Relaxed crystal structures

Fe2Pt3Bi (I4/mmm), relaxed in r2SCAN:
{"group": "I4/mmm", "cell": {"a": 3.896, "c": 28.032}, "sites": [["Pt", "4c", 0, 0.5, 0], ["Fe", "4e", 0, 0, 0.065], ["Fe", "4e", 0, 0, 0.4336], ["Pt", "8g", 0, 0.5, 0.13], ["Bi", "4e", 0, 0, 0.2019]]}

Fe3Zn2B (P4132), relaxed in r2SCAN:
{"group": "P4_132", "cell": {"a": 6.459}, "sites": [["Fe", "12d", 0.125, 0.2025, 0.4525], ["Zn", "8c", 0.0634, 0.0634, 0.0634], ["B", "4a", 0.375, 0.375, 0.375]]}

Fe3Cd2B (P4132), relaxed in r2SCAN:
{"group": "P4_132", "cell": {"a": 6.842}, "sites": [["Fe", "12d", 0.125, 0.2057, 0.4557], ["Cd", "8c", 0.0584, 0.0584, 0.0584], ["B", "4a", 0.375, 0.375, 0.375]]}
